Relaxed structures from a DFT study of the ligand transfer F* + Sn(acac)2 → acac* + SnF(acac), which hands acac to a top Zr atom (originally bonded to 5 F and 3 O) on fluorinated monoclinic ZrO2(-111), with 18.0 F per nm²

They can include metastable forms and reference structures, such as a clean host or a free molecule. Learned potentials proposed many of the starting structures, and made any amorphous part.

A slab (C10F48H14O52SnZr36), relaxed in r2SCAN+rVV10 with the first 48 atoms held:
161
Lattice="11.9703 0 0 -4.9808 11.1149 0 0 0 30" pbc="T T F"
F 9.416 1.998 6.005
F 3.769 5.708 6.004
F -1.879 9.416 6
F 6.556 1.361 6.582
F 0.907 5.067 6.582
F 7.224 8.771 6.582
F 2.499 2.951 6.812
F 8.819 6.657 6.812
F 3.168 10.36 6.813
F -0.054 2.424 6.918
F 6.268 6.127 6.92
F 0.618 9.832 6.919
F 1.662 0.015 7.116
F 7.983 3.722 7.116
F 2.332 7.427 7.116
F 10.669 0.321 7.457
F 5.018 4.027 7.457
F -0.633 7.733 7.457
Zr 9.733 2.516 7.792
Zr 4.082 6.221 7.793
Zr -1.568 9.925 7.79
O 4.276 0.652 7.855
O -1.375 4.358 7.854
O 4.945 8.062 7.856
Zr 6.382 0.217 8.083
Zr 0.73 3.923 8.081
Zr 7.05 7.628 8.082
Zr 3.832 2.529 8.253
Zr -1.818 6.235 8.253
Zr 4.502 9.94 8.254
F 8.421 0.907 8.529
F 2.77 4.612 8.528
F -2.88 8.319 8.529
Zr 0.496 0.382 8.725
Zr 6.815 4.087 8.724
Zr 1.165 7.793 8.724
F 1.828 2.098 8.913
F 8.149 5.802 8.914
F 2.499 9.507 8.915
O 5.924 2.207 8.965
O 0.273 5.912 8.964
O 6.593 9.617 8.966
O -0.662 2.122 9.224
O 5.658 5.827 9.225
O 0.008 9.533 9.225
O 8.57 3.279 9.473
O 2.92 6.984 9.473
O -2.73 10.69 9.473
O 3.852 2.963 10.196
O -1.799 6.672 10.197
O 4.522 10.374 10.205
O 6.66 0.242 10.52
O 1.004 3.945 10.51
O 7.323 7.654 10.516
O 0.223 0.289 10.841
O 6.545 3.991 10.84
O 0.894 7.7 10.839
Zr 5.559 2.018 11.124
Zr -0.094 5.726 11.125
Zr 6.224 9.432 11.137
O 4.252 0.462 11.31
Zr -0.286 2.363 11.337
O -1.4 4.168 11.302
Zr 6.037 6.068 11.337
O 4.921 7.872 11.317
Zr 0.388 9.773 11.338
Zr 8.609 3.543 11.542
Zr 2.956 7.244 11.542
Zr -2.693 10.95 11.543
O 9.722 1.736 11.566
O 4.071 5.44 11.56
O -1.578 9.148 11.564
Zr 2.769 3.884 11.744
Zr -2.88 7.589 11.749
Zr 8.428 0.173 11.761
O 1.777 1.908 12.032
O 8.099 5.613 12.033
O 2.453 9.314 12.036
O 7.324 1.955 12.378
O 1.669 5.663 12.362
O -3.978 9.371 12.37
O 4.474 2.936 12.672
O -1.174 6.64 12.679
O 5.146 10.342 12.708
O -0.255 2.637 13.406
O 6.065 6.322 13.404
O 0.422 10.033 13.405
O 2.661 0.083 13.66
O 8.992 3.79 13.652
O 3.325 7.474 13.659
O 2.399 3.696 13.897
F 6.502 3.809 13.95
O -3.249 7.398 13.896
O 3.072 11.096 13.912
F 0.174 0.111 13.965
F 0.847 7.51 13.969
Zr 1.51 1.822 14.138
Zr 7.832 5.523 14.148
Zr 2.182 9.224 14.142
F 5.544 1.286 14.34
F -0.094 4.995 14.348
F 6.233 8.672 14.352
Zr 4.493 3.366 14.616
Zr -1.157 7.066 14.627
Zr 5.171 10.768 14.668
Zr 7.606 1.98 14.754
Zr 1.95 5.683 14.788
Zr -3.692 9.384 14.789
O 9.705 1.537 15.004
O 4.055 5.245 15.006
O -1.583 8.952 14.997
Zr -1.411 3.385 15.109
Zr 4.912 7.084 15.095
Zr -0.737 10.8 15.103
F 3.296 1.879 15.427
F -2.361 5.586 15.427
F 3.977 9.25 15.414
F 0.335 2.161 15.751
F 6.661 5.881 15.755
F 1.02 9.587 15.76
F 5.835 2.96 16.044
F 8.405 3.461 15.957
F 2.751 7.154 15.982
F 6.593 10.304 16.039
F -2.874 10.857 15.984
F 0.188 6.66 16.07
F 7.379 0.841 16.254
F 1.797 4.529 16.289
F 8.148 8.214 16.287
F -0.951 4.034 16.821
F 4.577 0.199 16.888
F 5.251 7.604 16.887
H 0.01 1.987 18.102
H 0.203 0.205 18.187
H 1.847 9.015 18.15
C 10.133 0.922 18.349
O 9.484 2.022 18.265
H 5.238 9.911 18.265
C 4.575 10.764 18.331
H 3.492 8.377 18.412
C -0.357 1.066 18.546
H -0.868 5.808 18.474
H -2.322 6.797 18.661
C 3.236 10.51 18.724
C 2.749 9.089 18.763
O 8.595 4.548 18.895
Sn 7.492 2.561 18.954
O 7.407 0.276 19.113
C -1.643 6.119 19.18
H -0.194 1.142 19.627
C 9.571 4.895 19.617
H 2.454 8.844 19.785
H -1.162 6.632 20.011
C 9.993 4.223 20.784
O 8.391 2.448 20.884
H -1.136 4.646 21.315
C 9.391 3.105 21.352
H 10.218 1.531 22.518
C 9.913 2.571 22.655
H -1.221 3.149 23.04
H 9.103 2.567 23.387

A slab (C10F48H14O52SnZr36), relaxed in r2SCAN+rVV10 with the first 48 atoms held:
161
Lattice="11.9703 0 0 -4.9808 11.1149 0 0 0 30" pbc="T T F"
F 9.416 1.998 6.005
F 3.769 5.708 6.004
F -1.879 9.416 6
F 6.556 1.361 6.582
F 0.907 5.067 6.582
F 7.224 8.771 6.582
F 2.499 2.951 6.812
F 8.819 6.657 6.812
F 3.168 10.36 6.813
F -0.054 2.424 6.918
F 6.268 6.127 6.92
F 0.618 9.832 6.919
F 1.662 0.015 7.116
F 7.983 3.722 7.116
F 2.332 7.427 7.116
F 10.669 0.321 7.457
F 5.018 4.027 7.457
F -0.633 7.733 7.457
Zr 9.733 2.516 7.792
Zr 4.082 6.221 7.793
Zr -1.568 9.925 7.79
O 4.276 0.652 7.855
O -1.375 4.358 7.854
O 4.945 8.062 7.856
Zr 6.382 0.217 8.083
Zr 0.73 3.923 8.081
Zr 7.05 7.628 8.082
Zr 3.832 2.529 8.253
Zr -1.818 6.235 8.253
Zr 4.502 9.94 8.254
F 8.421 0.907 8.529
F 2.77 4.612 8.528
F -2.88 8.319 8.529
Zr 0.496 0.382 8.725
Zr 6.815 4.087 8.724
Zr 1.165 7.793 8.724
F 1.828 2.098 8.913
F 8.149 5.802 8.914
F 2.499 9.507 8.915
O 5.924 2.207 8.965
O 0.273 5.912 8.964
O 6.593 9.617 8.966
O -0.662 2.122 9.224
O 5.658 5.827 9.225
O 0.008 9.533 9.225
O 8.57 3.279 9.473
O 2.92 6.984 9.473
O -2.73 10.69 9.473
O 3.852 2.963 10.196
O -1.799 6.672 10.197
O 4.522 10.374 10.205
O 6.66 0.242 10.519
O 1.004 3.945 10.509
O 7.323 7.654 10.516
O 0.223 0.289 10.841
O 6.545 3.991 10.84
O 0.893 7.7 10.838
Zr 5.558 2.019 11.125
Zr -0.094 5.726 11.124
Zr 6.224 9.432 11.137
O 4.252 0.462 11.31
Zr -0.286 2.363 11.337
O -1.4 4.168 11.302
Zr 6.037 6.067 11.337
O 4.921 7.872 11.317
Zr 0.387 9.773 11.338
Zr 8.609 3.544 11.542
Zr 2.956 7.244 11.542
Zr -2.694 10.95 11.543
O 9.721 1.736 11.565
O 4.071 5.44 11.561
O -1.579 9.148 11.565
Zr 2.768 3.885 11.744
Zr -2.88 7.589 11.749
Zr 8.428 0.173 11.761
O 1.777 1.908 12.032
O 8.099 5.613 12.032
O 2.452 9.314 12.035
O 7.324 1.956 12.378
O 1.669 5.663 12.361
O -3.978 9.371 12.37
O 4.473 2.936 12.673
O -1.173 6.64 12.679
O 5.145 10.342 12.708
O -0.255 2.637 13.405
O 6.065 6.323 13.403
O 0.422 10.034 13.404
O 2.66 0.082 13.661
O 8.992 3.79 13.652
O 3.326 7.475 13.66
O 2.398 3.696 13.897
F 6.501 3.809 13.95
O -3.249 7.398 13.896
O 3.072 11.096 13.911
F 0.174 0.111 13.966
F 0.848 7.51 13.967
Zr 1.51 1.822 14.137
Zr 7.833 5.523 14.148
Zr 2.182 9.225 14.142
F 5.544 1.285 14.34
F -0.094 4.994 14.346
F 6.233 8.672 14.352
Zr 4.493 3.365 14.616
Zr -1.157 7.065 14.626
Zr 5.171 10.768 14.668
Zr 7.605 1.98 14.755
Zr 1.949 5.682 14.791
Zr -3.692 9.383 14.79
O 9.705 1.537 15.004
O 4.055 5.245 15.007
O -1.582 8.951 14.997
Zr -1.411 3.385 15.109
Zr 4.912 7.084 15.095
Zr -0.737 10.799 15.103
F 3.295 1.878 15.426
F -2.36 5.586 15.426
F 3.977 9.25 15.414
F 0.335 2.16 15.751
F 6.661 5.88 15.755
F 1.019 9.585 15.759
F 5.836 2.959 16.044
F 8.406 3.461 15.957
F 2.753 7.152 15.984
F 6.593 10.303 16.04
F -2.873 10.855 15.985
F 0.194 6.656 16.067
F 7.379 0.84 16.254
F 1.799 4.525 16.29
F 8.148 8.213 16.286
F -0.948 4.035 16.819
F 4.579 0.2 16.887
F 5.252 7.606 16.886
H 0.011 1.986 18.098
H 0.2 0.203 18.189
H 1.824 9.033 18.166
C 10.131 0.925 18.349
O 9.484 2.026 18.262
H 5.231 9.913 18.267
C 4.57 10.768 18.331
H 3.472 8.387 18.389
C -0.358 1.066 18.546
H -0.859 5.811 18.459
H -2.31 6.804 18.658
C 3.23 10.518 18.723
C 2.739 9.099 18.76
O 8.604 4.556 18.891
Sn 7.496 2.569 18.955
O 7.405 0.286 19.115
C -1.629 6.123 19.17
H -0.195 1.146 19.626
C 9.584 4.899 19.608
H 2.466 8.846 19.787
H -1.141 6.631 20.001
C 10.01 4.225 20.773
O 8.4 2.458 20.882
C 9.405 3.111 21.346
H -1.115 4.644 21.299
H 10.207 1.531 22.522
C 9.927 2.579 22.649
H -1.19 3.143 23.02
H 9.125 2.602 23.389

A slab (C10F48H14O52SnZr36), relaxed in r2SCAN+rVV10 with the first 48 atoms held:
161
Lattice="11.9703 0 0 -4.9808 11.1149 0 0 0 30" pbc="T T F"
F 9.416 1.998 6.005
F 3.769 5.708 6.004
F -1.879 9.416 6
F 6.556 1.361 6.582
F 0.907 5.067 6.582
F 7.224 8.771 6.582
F 2.499 2.951 6.812
F 8.819 6.657 6.812
F 3.168 10.36 6.813
F -0.054 2.424 6.918
F 6.268 6.127 6.92
F 0.618 9.832 6.919
F 1.662 0.015 7.116
F 7.983 3.722 7.116
F 2.332 7.427 7.116
F 10.669 0.321 7.457
F 5.018 4.027 7.457
F -0.633 7.733 7.457
Zr 9.733 2.516 7.792
Zr 4.082 6.221 7.793
Zr -1.568 9.925 7.79
O 4.276 0.652 7.855
O -1.375 4.358 7.854
O 4.945 8.062 7.856
Zr 6.382 0.217 8.083
Zr 0.73 3.923 8.081
Zr 7.05 7.628 8.082
Zr 3.832 2.529 8.253
Zr -1.818 6.235 8.253
Zr 4.502 9.94 8.254
F 8.421 0.907 8.529
F 2.77 4.612 8.528
F -2.88 8.319 8.529
Zr 0.496 0.382 8.725
Zr 6.815 4.087 8.724
Zr 1.165 7.793 8.724
F 1.828 2.098 8.913
F 8.149 5.802 8.914
F 2.499 9.507 8.915
O 5.924 2.207 8.965
O 0.273 5.912 8.964
O 6.593 9.617 8.966
O -0.662 2.122 9.224
O 5.658 5.827 9.225
O 0.008 9.533 9.225
O 8.57 3.279 9.473
O 2.92 6.984 9.473
O -2.73 10.69 9.473
O 3.851 2.963 10.198
O -1.799 6.672 10.199
O 4.522 10.373 10.2
O 6.657 0.243 10.516
O 1.004 3.946 10.513
O 7.326 7.652 10.514
O 0.224 0.289 10.84
O 6.544 3.992 10.84
O 0.892 7.698 10.839
Zr 5.557 2.02 11.125
Zr -0.094 5.726 11.126
Zr 6.228 9.43 11.129
O 4.252 0.462 11.316
Zr -0.286 2.362 11.34
O -1.399 4.167 11.308
Zr 6.035 6.068 11.336
O 4.921 7.871 11.309
Zr 0.386 9.771 11.338
Zr 8.608 3.543 11.543
Zr 2.955 7.247 11.543
Zr -2.694 10.95 11.545
O 9.72 1.736 11.563
O 4.069 5.442 11.563
O -1.579 9.147 11.566
Zr 2.767 3.884 11.747
Zr 8.423 0.173 11.751
Zr -2.881 7.589 11.752
O 1.778 1.907 12.036
O 8.099 5.614 12.032
O 2.445 9.315 12.034
O 7.322 1.958 12.375
O 1.668 5.664 12.368
O -3.98 9.37 12.368
O 4.473 2.938 12.676
O -1.175 6.638 12.684
O 5.152 10.343 12.689
O -0.257 2.621 13.408
O 6.066 6.328 13.403
O 0.415 10.025 13.409
O 2.66 0.08 13.667
O 8.988 3.792 13.656
O 3.339 7.496 13.653
O 2.396 3.693 13.899
F 6.498 3.813 13.95
O -3.251 7.4 13.905
O 3.07 11.093 13.89
F 0.179 0.098 13.982
F 0.85 7.503 13.971
Zr 1.505 1.821 14.144
Zr 7.832 5.524 14.144
Zr 2.179 9.225 14.153
F 5.54 1.279 14.329
F -0.104 4.978 14.361
F 6.228 8.683 14.358
Zr 4.494 3.36 14.619
Zr -1.156 7.065 14.63
Zr 5.161 10.77 14.638
Zr 7.598 1.977 14.762
Zr 1.942 5.671 14.793
Zr -3.7 9.383 14.806
O 9.698 1.536 14.988
O 4.051 5.241 15.008
O -1.595 8.946 15.016
Zr -1.42 3.378 15.122
Zr 4.907 7.084 15.09
Zr -0.739 10.791 15.1
F 3.291 1.88 15.428
F -2.359 5.583 15.433
F 3.967 9.278 15.434
F 0.337 2.176 15.763
F 6.663 5.878 15.755
F 1.002 9.567 15.764
F 5.855 2.933 16.036
F 8.407 3.442 15.967
F 2.743 7.158 15.96
F -2.885 10.853 15.997
F 0.187 6.644 16.07
F 6.519 10.333 16.067
F 7.399 0.78 16.224
F 1.78 4.522 16.294
F 8.11 8.225 16.301
F 4.602 0.245 16.866
F -1.052 3.951 16.882
F 5.237 7.599 16.879
H 11.717 0.365 18.162
H 3.25 8.305 18.164
H -0.121 2.102 18.413
O 9.317 1.442 18.611
H 1.777 7.399 18.62
O 2.428 10.556 18.769
C -0.334 1.154 18.913
C 2.448 8.214 18.892
Sn 7.03 1.542 19.043
C 1.725 9.521 19.039
H -2.391 10.801 19.283
C 10.231 1.19 19.449
C 0.399 9.512 19.468
H -0.077 8.547 19.576
H 0.407 0.982 19.691
O 5.079 0.717 19.842
C -0.349 10.651 19.811
H 2.907 7.965 19.854
C -1.805 10.487 20.152
H -2.07 9.459 20.393
C 10.044 0.957 20.826
H 2.915 0.036 20.977
O 7.683 1.251 21.052
H 10.932 0.743 21.404
C 8.844 0.999 21.531
C 8.852 0.74 23.01
H 3.228 10.999 23.223
H 9.85 0.551 23.397
H 8.416 1.599 23.524

A slab (C5F47H7O50Zr36), relaxed in r2SCAN+rVV10 with the first 48 atoms held:
145
Lattice="11.9703 0 0 -4.9808 11.1149 0 0 0 30" pbc="T T F"
F 9.416 1.998 6.005
F 3.769 5.708 6.004
F -1.879 9.416 6
F 6.556 1.361 6.582
F 0.907 5.067 6.582
F 7.224 8.771 6.582
F 2.499 2.951 6.812
F 8.819 6.657 6.812
F 3.168 10.36 6.813
F -0.054 2.424 6.918
F 6.268 6.127 6.92
F 0.618 9.832 6.919
F 1.662 0.015 7.116
F 7.983 3.722 7.116
F 2.332 7.427 7.116
F 10.669 0.321 7.457
F 5.018 4.027 7.457
F -0.633 7.733 7.457
Zr 9.733 2.516 7.792
Zr 4.082 6.221 7.793
Zr -1.568 9.925 7.79
O 4.276 0.652 7.855
O -1.375 4.358 7.854
O 4.945 8.062 7.856
Zr 6.382 0.217 8.083
Zr 0.73 3.923 8.081
Zr 7.05 7.628 8.082
Zr 3.832 2.529 8.253
Zr -1.818 6.235 8.253
Zr 4.502 9.94 8.254
F 8.421 0.907 8.529
F 2.77 4.612 8.528
F -2.88 8.319 8.529
Zr 0.496 0.382 8.725
Zr 6.815 4.087 8.724
Zr 1.165 7.793 8.724
F 1.828 2.098 8.913
F 8.149 5.802 8.914
F 2.499 9.507 8.915
O 5.924 2.207 8.965
O 0.273 5.912 8.964
O 6.593 9.617 8.966
O -0.662 2.122 9.224
O 5.658 5.827 9.225
O 0.008 9.533 9.225
O 8.57 3.279 9.473
O 2.92 6.984 9.473
O -2.73 10.69 9.473
O 3.854 2.944 10.2
O -1.805 6.671 10.2
O 4.514 10.355 10.221
O 6.674 0.234 10.55
O 1.005 3.948 10.511
O 7.315 7.674 10.526
O 0.222 0.287 10.844
O 6.542 3.977 10.841
O 0.887 7.69 10.837
Zr 5.572 2.008 11.124
Zr -0.118 5.736 11.147
Zr 6.214 9.438 11.158
O 4.265 0.455 11.337
Zr -0.293 2.363 11.323
O -1.402 4.161 11.282
Zr 6.032 6.07 11.328
O 4.913 7.87 11.34
Zr 0.393 9.759 11.347
O 9.715 1.738 11.489
Zr 8.617 3.545 11.547
O 4.051 5.427 11.533
Zr 2.95 7.235 11.527
O -1.589 9.147 11.533
Zr -2.689 10.941 11.535
Zr 2.768 3.873 11.725
Zr 8.449 0.163 11.805
Zr -2.87 7.586 11.758
O 1.789 1.908 12.02
O 8.067 5.631 11.994
O 2.446 9.27 12.053
O 7.335 1.951 12.405
O 1.646 5.651 12.384
O -3.984 9.389 12.398
O 4.498 2.939 12.681
O -1.179 6.628 12.706
O 5.145 10.351 12.752
O -0.22 2.661 13.404
O 6.003 6.256 13.395
O 0.371 9.91 13.417
O 2.655 0.081 13.648
O 9.06 3.952 13.631
O 3.287 7.383 13.662
O 2.436 3.696 13.899
O -3.294 7.391 13.882
O 2.954 10.986 13.915
F 6.532 3.765 14.001
F 0.134 0.162 14.061
Zr 1.538 1.814 14.116
Zr 7.81 5.535 14.116
F 0.785 7.404 14.176
Zr 2.13 9.133 14.173
F 5.513 1.2 14.31
O 9.545 1.592 14.276
F 6.207 8.606 14.311
F -0.143 5.023 14.548
Zr 4.517 3.352 14.619
Zr 7.538 1.874 14.705
Zr 2.003 5.655 14.694
Zr -1.27 7.017 14.735
Zr 5.102 10.854 14.724
Zr -3.756 9.37 14.779
O -1.664 8.95 14.984
Zr -1.446 3.232 15.084
O 4.068 5.217 15.072
Zr 4.903 7.078 15.105
Zr -0.784 10.747 15.103
F 3.313 1.873 15.418
F 3.979 9.236 15.407
F 9.439 5.593 15.537
F 0.541 2.41 15.755
F 6.636 5.872 15.757
F 1.002 9.624 15.786
F 8.484 3.24 15.942
F 2.677 7.189 15.944
F 6.542 10.16 16.035
F -2.946 10.878 15.96
F 5.856 2.819 16.05
F 7.654 0.718 16.25
F 1.738 4.729 16.34
F 8.133 8.169 16.27
F -0.269 6.89 16.387
O 10.354 1.348 16.471
F 4.508 0.171 16.898
O -1.077 4.01 16.948
F 5.187 7.564 16.919
C 10.451 1.259 17.762
H 4.156 10.717 17.946
C -0.867 3.619 18.144
H 5.857 10.317 18.168
C 5.095 11.07 18.38
C 10.864 2.312 18.572
H 0.578 5.039 18.684
C -0.375 4.67 19.074
H -1.061 5.52 19.053
H 9.958 0.049 19.456
H 10.967 2.107 19.627
H -0.252 4.306 20.09
